Relaxed crystal structures

GaTa3N6 (P4/nmm), relaxed in r2SCAN:
{"group": "P4/nmm", "origin": 2, "cell": {"a": 5.464, "c": 10.375}, "sites": [["Ga", "2c", 0.25, 0.25, 0.3264], ["Ta", "2c", 0.25, 0.25, 0.673], ["Ta", "4f", 0.75, 0.25, 0.1795], ["N", "2a", 0.75, 0.25, 0], ["N", "2c", 0.25, 0.25, 0.5014], ["N", "8j", -0.0005, -0.0005, 0.2478]]}

GaTa3N6 (Pna21), relaxed in r2SCAN:
{"group": "Pna2_1", "cell": {"a": 5.243, "b": 9.118, "c": 9.809}, "sites": [["Ta", "4a", 0.1976, 0.1467, 0.5807], ["Ta", "4a", 0.6815, 0.0465, 0.8081], ["Ga", "4a", 0.1785, 0.1564, 0.0029], ["Ta", "4a", 0.8149, 0.1592, 0.302], ["N", "4a", 0.9812, 0.3281, 0.4302], ["N", "4a", 0.5118, 0.4865, 0.4347], ["N", "4a", 0.6479, 0.9977, 0.1988], ["N", "4a", 0.1477, 0.1649, 0.2003], ["N", "4a", 0.8511, 0.1721, 0.6736], ["N", "4a", 0.5166, 0.1694, 0.9362]]}

GaTa3N6 (I41/amd), relaxed in r2SCAN:
{"group": "I4_1/amd", "origin": 2, "cell": {"a": 6.153, "c": 26.147}, "sites": [["Ga", "8e", 0, 0.25, 0.2065], ["Ta", "8c", 0, 0, 0], ["Ta", "16h", 0, 0.9897, 0.3338], ["N", "16h", 0, 0.9886, 0.2513], ["N", "16h", 0, 0.0322, 0.077], ["N", "16h", 0, 0.0146, 0.4135]]}

GaTa3N6 (Cm), relaxed in r2SCAN:
{"group": "Cm", "cell": {"a": 10.399, "b": 3.883, "c": 6.947, "beta": 84.25}, "sites": [["Ta", "2a", 0.137, 0, 0.088], ["Ta", "2a", 0.88, 0, 0.8924], ["Ga", "2a", 0.2209, 0, 0.6612], ["Ta", "2a", 0.7931, 0, 0.3438], ["N", "2a", 0.0643, 0, 0.8264], ["N", "2a", 0.9524, 0, 0.1879], ["N", "2a", 0.3231, 0, 0.9064], ["N", "2a", 0.6898, 0, 0.1095], ["N", "2a", 0.2276, 0, 0.3678], ["N", "2a", 0.7939, 0, 0.6362]]}

GaTa3N6 (P-1), relaxed in r2SCAN:
{"group": "P-1", "cell": {"a": 5.586, "b": 7.928, "c": 6.851, "alpha": 90.63, "beta": 86.13, "gamma": 69.14}, "sites": [["Ta", "2i", 0.2518, 0.9374, 0.093], ["Ta", "2i", 0.2661, 0.424, 0.1082], ["Ga", "2i", 0.4067, 0.9308, 0.6586], ["Ta", "2i", 0.4239, 0.3904, 0.6605], ["N", "2i", 0.1047, 0.9836, 0.8218], ["N", "2i", 0.1066, 0.4743, 0.818], ["N", "2i", 0.6328, 0.8446, 0.881], ["N", "2i", 0.6228, 0.3392, 0.9082], ["N", "2i", 0.4413, 0.8785, 0.3793], ["N", "2i", 0.4045, 0.4227, 0.3692]]}

GaTa3N6 (C2), relaxed in r2SCAN:
{"group": "C2", "cell": {"a": 10.283, "b": 3.904, "c": 13.417, "beta": 66.89}, "sites": [["Ta", "4c", 0.1264, 0.0026, 0.0797], ["Ta", "4c", 0.7905, 0, 0.186], ["Ta", "4c", 0.0274, 0.0677, 0.3431], ["Ga", "4c", 0.6674, 0.1134, 0.4629], ["N", "2a", 0, 0.0103, 0], ["N", "4c", 0.6912, 0.0029, 0.0712], ["N", "4c", 0.2369, 0.0071, 0.1906], ["N", "4c", -0.0428, -0.0217, 0.222], ["N", "4c", 0.629, 0.0092, 0.3327], ["N", "4c", 0.349, -0.1864, 0.4201], ["N", "2b", 0, -0.0874, 0.5]]}

GaTa3N6 (C2), relaxed in r2SCAN:
{"group": "C2", "cell": {"a": 10.265, "b": 3.918, "c": 49.835, "beta": 94.76}, "sites": [["Ta", "4c", 0.841, -0.0024, 0.0195], ["Ta", "4c", 0.1319, -0.0024, 0.0467], ["Ta", "4c", 0.8137, -0.0024, 0.0843], ["Ta", "4c", 0.1542, -0.0024, 0.1243], ["Ta", "4c", 0.8944, -0.0024, 0.1486], ["Ta", "4c", 0.2478, -0.0022, 0.1886], ["Ta", "4c", 0.9369, -0.0025, 0.2275], ["Ta", "4c", 0.2156, -0.0023, 0.2525], ["Ta", "4c", 0.8951, 0, 0.292], ["Ta", "4c", 0.2372, -0.0057, 0.3317], ["Ta", "4c", 0.9729, -0.0069, 0.3555], ["Ta", "4c", 0.3053, 0.0844, 0.3972], ["Ga", "4c", 0.0205, 0.132, 0.4252], ["Ga", "4c", 0.7304, 0.1192, 0.4457], ["Ga", "4c", 0.436, 0.1294, 0.4682], ["Ga", "4c", 0.146, 0.1261, 0.4888], ["N", "2a", 0, -0.0024, 0], ["N", "4c", 0.2803, -0.0024, 0.0181], ["N", "4c", 0.6794, -0.0024, 0.0471], ["N", "4c", 0.9494, -0.0024, 0.0549], ["N", "4c", 0.2456, -0.0024, 0.0822], ["N", "4c", 0.9694, -0.0024, 0.11], ["N", "4c", 0.7094, -0.0024, 0.119], ["N", "4c", 0.3393, -0.0024, 0.1496], ["N", "4c", 0.0814, -0.0024, 0.1595], ["N", "4c", 0.8104, -0.0024, 0.1861], ["N", "4c", 0.1103, -0.0019, 0.2137], ["N", "4c", 0.3777, -0.0023, 0.2227], ["N", "4c", 0.7717, -0.002, 0.2531], ["N", "4c", 0.0372, -0.0032, 0.263], ["N", "4c", 0.3298, -0.0018, 0.2897], ["N", "4c", 0.052, 0.0054, 0.3174], ["N", "4c", 0.7917, -0.0025, 0.3262], ["N", "4c", 0.4169, 0.0018, 0.3569], ["N", "4c", 0.1616, 0.9791, 0.3671], ["N", "4c", 0.9069, -0.0004, 0.3938], ["N", "4c", 0.6745, 0.8413, 0.4152], ["N", "4c", 0.3742, 0.9021, 0.4353], ["N", "4c", 0.0827, 0.8748, 0.4568], ["N", "4c", 0.7916, 0.8888, 0.4788], ["N", "2b", 0, 0.3795, 0.5]]}

GaTa3N6 (P1), relaxed in r2SCAN:
{"group": "P1", "cell": {"a": 5.499, "b": 3.915, "c": 49.71, "alpha": 90.06, "beta": 93.49, "gamma": 69.07}, "sites": [["Ta", "1a", 0.3468, -0.1734, 0.0197], ["Ta", "1a", -0.3488, 0.1729, -0.0202], ["Ta", "1a", -0.1792, 0.0892, 0.0439], ["Ta", "1a", 0.2301, -0.1207, -0.0495], ["Ta", "1a", 0.5161, -0.258, 0.0833], ["Ta", "1a", -0.1151, 0.0578, 0.1226], ["Ta", "1a", 0.4356, -0.2168, 0.1474], ["Ta", "1a", -0.2083, 0.1053, 0.1869], ["Ta", "1a", 0.4737, -0.2349, 0.226], ["Ta", "1a", -0.0457, 0.0247, 0.2509], ["Ta", "1a", 0.6476, -0.3213, 0.2903], ["Ta", "1a", 0.0148, -0.0047, 0.3294], ["Ta", "1a", 0.5653, -0.2792, 0.3543], ["Ta", "1a", -0.0786, 0.043, 0.3937], ["Ta", "1a", 0.6033, -0.2972, 0.4328], ["Ta", "1a", 0.0838, -0.0376, 0.4577], ["Ta", "1a", 0.7771, -0.3833, 0.4972], ["Ta", "1a", 0.1444, -0.0671, 0.5362], ["Ta", "1a", 0.6952, -0.3417, 0.5612], ["Ta", "1a", 0.0519, -0.0178, 0.6005], ["Ta", "1a", 0.7319, -0.362, 0.6401], ["Ta", "1a", 0.2017, -0.0968, 0.6642], ["Ta", "1a", 0.8648, -0.3542, 0.7052], ["Ta", "1a", -0.3901, 0.2929, -0.0881], ["Ga", "1a", 0.1789, 0.0566, -0.1168], ["Ga", "1a", 0.7622, 0.7475, -0.137], ["Ga", "1a", 0.3559, 0.4583, -0.1594], ["Ga", "1a", -0.0611, 0.1619, -0.1802], ["Ga", "1a", 0.2874, -0.0126, 0.7337], ["Ga", "1a", 0.7039, 0.2669, 0.7541], ["Ga", "1a", 0.1101, 0.5762, 0.7767], ["Ga", "1a", 0.5269, 0.8662, 0.7973], ["N", "1a", -0.0155, 0.008, 0.0038], ["N", "1a", -0.5398, 0.2691, 0.017], ["N", "1a", 0.5326, -0.267, -0.0185], ["N", "1a", 0.715, -0.3579, 0.0461], ["N", "1a", -0.6789, 0.3404, -0.0485], ["N", "1a", 0.191, -0.0961, 0.0555], ["N", "1a", -0.1495, 0.0587, -0.0546], ["N", "1a", -0.3541, 0.1771, 0.0818], ["N", "1a", 0.2364, -0.1176, 0.1096], ["N", "1a", 0.767, -0.3832, 0.1185], ["N", "1a", -0.4491, 0.2254, 0.1492], ["N", "1a", 0.0795, -0.039, 0.1587], ["N", "1a", 0.6632, -0.3303, 0.1856], ["N", "1a", 0.106, -0.0516, 0.2129], ["N", "1a", -0.4137, 0.2086, 0.2221], ["N", "1a", 0.8412, -0.4187, 0.2526], ["N", "1a", 0.3244, -0.1599, 0.2622], ["N", "1a", -0.2253, 0.1151, 0.289], ["N", "1a", 0.366, -0.1801, 0.3164], ["N", "1a", 0.8972, -0.4458, 0.3255], ["N", "1a", -0.3194, 0.1631, 0.356], ["N", "1a", 0.2094, -0.1014, 0.3656], ["N", "1a", 0.7927, -0.3926, 0.3924], ["N", "1a", 0.2356, -0.1139, 0.4198], ["N", "1a", -0.2841, 0.1464, 0.4289], ["N", "1a", 0.9707, -0.4809, 0.4594], ["N", "1a", 0.4539, -0.2222, 0.469], ["N", "1a", -0.0958, 0.0529, 0.4959], ["N", "1a", 0.4956, -0.242, 0.5232], ["N", "1a", 1.0268, -0.5081, 0.5323], ["N", "1a", -0.19, 0.1011, 0.5628], ["N", "1a", 0.3388, -0.1644, 0.5724], ["N", "1a", 0.9215, -0.4542, 0.5994], ["N", "1a", 0.3647, -0.1689, 0.6266], ["N", "1a", -0.1557, 0.0844, 0.6357], ["N", "1a", 0.0877, -0.533, 0.6666], ["N", "1a", 0.5763, -0.2991, 0.6762], ["N", "1a", 0.057, -0.019, 0.7028], ["N", "1a", 0.5974, 0.0391, 0.7243], ["N", "1a", 0.9941, 0.4031, 0.7446], ["N", "1a", 0.4073, -0.3292, 0.7661], ["N", "1a", -0.1793, -0.0195, 0.7881], ["N", "1a", 0.2343, 0.2662, 0.8094], ["N", "1a", 0.6474, -0.4293, -0.1693], ["N", "1a", 0.0606, -0.1483, -0.1473], ["N", "1a", -0.5241, 0.1743, -0.1256], ["N", "1a", -0.1301, 0.4189, -0.1053], ["N", "1a", 0.389, -0.1951, -0.0848]]}

GaTa3N6 (P1), relaxed in r2SCAN:
{"group": "P1", "cell": {"a": 5.417, "b": 3.954, "c": 18.72, "alpha": 89.19, "beta": 97.84, "gamma": 70.44}, "sites": [["Ta", "1a", -0.2836, 0.1418, -0.0328], ["Ta", "1a", 0.2933, -0.1599, 0.036], ["Ta", "1a", -0.3118, 0.1448, 0.1376], ["Ta", "1a", 0.3285, -0.1653, -0.1368], ["Ta", "1a", 0.4094, -0.2199, 0.2501], ["Ta", "1a", -0.3882, 0.2022, -0.2432], ["Ta", "1a", -0.1197, 0.0846, 0.3057], ["Ta", "1a", 0.1267, -0.0616, -0.3072], ["Ta", "1a", -0.5721, 0.3748, -0.4176], ["Ga", "1a", 0.1123, 0.5541, 0.4003], ["Ga", "1a", 0.5408, -0.1475, 0.4435], ["Ga", "1a", -0.0294, 0.1438, 0.5081], ["N", "1a", -0.0517, 0.0164, 0.0696], ["N", "1a", 0.0653, -0.0363, -0.0616], ["N", "1a", -0.5928, 0.2865, 0.0447], ["N", "1a", 0.6037, -0.3039, -0.036], ["N", "1a", 0.5645, -0.2935, 0.1435], ["N", "1a", -0.5426, 0.2717, -0.134], ["N", "1a", 0.0412, -0.0232, 0.2131], ["N", "1a", -0.0078, 0.0053, -0.2067], ["N", "1a", -0.4784, 0.2248, 0.2419], ["N", "1a", 0.5076, -0.2471, -0.2311], ["N", "1a", 0.8395, -0.4266, 0.3119], ["N", "1a", -0.7664, 0.391, -0.313], ["N", "1a", 0.307, -0.1947, 0.3516], ["N", "1a", -0.2612, 0.1322, -0.3403], ["N", "1a", -0.1657, -0.0173, 0.4196], ["N", "1a", 0.2317, -0.1111, -0.4106], ["N", "1a", 0.2732, 0.2539, 0.4802], ["N", "1a", 0.6719, -0.4799, 0.5281]]}

GaTa3N6 (P21/m), relaxed in r2SCAN:
{"group": "P2_1/m", "cell": {"a": 5.841, "b": 3.211, "c": 11.418, "beta": 90.2}, "sites": [["Ga", "2e", 0.119, 0.25, 0.2747], ["Ta", "2e", 0.4017, 0.25, 0.776], ["Ta", "2e", 0.75, 0.25, 0.4648], ["Ta", "2e", 0.7627, 0.25, 0.9714], ["N", "2e", 0.1197, 0.25, 0.4391], ["N", "2e", 0.1294, 0.25, 0.9354], ["N", "2e", 0.4688, 0.25, 0.5973], ["N", "2e", 0.4958, 0.25, 0.0977], ["N", "2e", 0.7593, 0.25, 0.7882], ["N", "2e", 0.7921, 0.25, 0.2796]]}
